Relaxed surfaces of ThAs2 (Pnma)

Miller indices refer to the conventional cell with roughly a = 7.3 Å, b = 4.0 Å, c = 9.8 Å. A slab's termination, or an adsorbate's site, needn't be the most stable one. Unless it was free, the lattice is the bulk crystal's, which may come from another functional.

A (210) slab with NH2 added as an adsorbate (As24H2NTh12), relaxed in r2SCAN with the first 18 atoms held:
39
Lattice="9.8155 0 0 0 10.9193 0 0 0 21.9073" pbc="T T F"
As 0.278 5.258 6.677
As 4.63 10.717 6.677
As 5.381 2.083 6.767
Th 8.423 2.724 6.832
As 9.342 7.542 6.767
Th 6.3 8.184 6.832
As 1.474 2.013 7.15
As 3.434 7.472 7.15
As 6.368 5.094 7.267
As 8.355 10.554 7.267
Th 3.236 4.46 7.4
Th 1.672 9.92 7.4
Th 6.25 0.396 9.277
Th 8.473 5.856 9.277
As 8.173 2.799 9.631
As 6.55 8.258 9.631
As 4.436 2.804 9.837
As 0.471 8.264 9.837
As 5.364 5.154 9.565
As 9.349 10.607 9.569
As 1.645 5.139 9.718
As 3.278 10.584 9.778
Th 1.421 2.086 10.067
Th 3.539 7.541 10.129
Th 6.461 3.518 11.995
Th 8.108 8.922 12.005
As 3.429 2.843 12.142
As 1.421 8.33 12.139
As 6.343 0.471 12.251
As 8.256 5.916 12.25
As 9.366 2.612 12.357
As 0.385 0.393 12.535
As 4.428 5.882 12.585
Th 3.493 10.679 12.578
Th 1.333 5.246 12.732
As 5.164 8.156 12.748
N 1.48 5.121 14.965
H 2.319 5.185 15.531
H 0.693 5.002 15.594
